Computed properties of LiPbIrH6 (F-43m)

LiPbIrH6 was modelled from NaPbIrH6 (F-43m; itself a constructed crystal) by replacing Na by Li.

Our DFT code relaxed the cell in HSE06, with our DFT code's soft PAW datasets, plane waves to 420 eV, Gaussian smearing of 0.02 eV. A copy was also relaxed with r2SCAN (our DFT code).

Computing times, on virtual CPUs of a shared Intel Xeon server
Method | k-points | One run
HSE06 (our DFT code) | 6×6×6 | 72 s on 2 CPUs
r2SCAN (our DFT code) | 6×6×6 | 29 s on 1 CPU
r2SCAN+rVV10 (our DFT code) | 6×6×6 | 15 s on 1 CPU
TASK (VASP) | 6×6×6 | not given
LC-ωPBE (our DFT code) | 3×3×3 | 23 s on 1 CPU
RPA@r2SCAN (VASP) | n/a | not given
One run is the wall time to compute the 9-atom cell from scratch, at fixed geometry with those k-points, plus any analysis of its bands, orbitals and charges, which differs between methods. Semilocal runs correct the energies, forces and stresses of LC-ωPBE (our DFT code) for a coarse k-mesh, and a single run's time leaves them out. The RPA's time for a cell covers about twenty starts of its program, on the primitive cell and several k-meshes, which count as one run.

A machine-learned potential finds that this structure, once disturbed, distorts and gains at least 8 meV per atom. Spin-orbit coupling is left out of the properties listed below, though the crystal holds Ir and Pb.

The crystal is cubic (F-43m). Its primitive cell in JSON:
{"lattice_angstrom": [[0.0, 3.6477, 3.6477], [3.6477, 0.0, 3.6477], [3.6477, 3.6477, 0.0]], "species": ["H", "H", "H", "H", "H", "H", "Li", "Ir", "Pb"], "fractional": [[0.9791, 0.5209, 0.5209], [0.9791, 0.9791, 0.5209], [0.5209, 0.9791, 0.9791], [0.5209, 0.5209, 0.9791], [0.5209, 0.9791, 0.5209], [0.9791, 0.5209, 0.9791], [0.0, 0.0, 0.0], [0.75, 0.75, 0.75], [0.5, 0.5, 0.5]]}

Property | Method and value
Band gap (eV) | HSE06 gives 2.78, r2SCAN gives 2.19
Formation energy (eV/atom) | HSE06 gives −0.202, r2SCAN gives −0.191
Volume per atom (Å³) | HSE06 gives 10.79, r2SCAN gives 10.83
Harmonic-mean electron mass (m_e) | r2SCAN gives 0.478

In HSE06 the gap is direct. LC-ωPBE typically makes a semiconductor's gap 4.5 eV too wide. The hybrid LC-ωPBE in our DFT code disagrees on the band gap, giving 7.43 eV. LDA in the program VASP disagrees on the band gap, giving 1.41 eV.

At 0 K, HSE06 finds no imaginary vibration at the zone centre, though PBEsol in our DFT code finds it unstable against strain. The RPA's numerical error is about 5 meV per atom in a crystal with a clear gap and 15 in one without, or at times three times that, so it doesn't resolve smaller differences. In RPA@r2SCAN (VASP), at the HSE06 geometry, this crystal's formation energy from the elements is −0.087 eV/atom.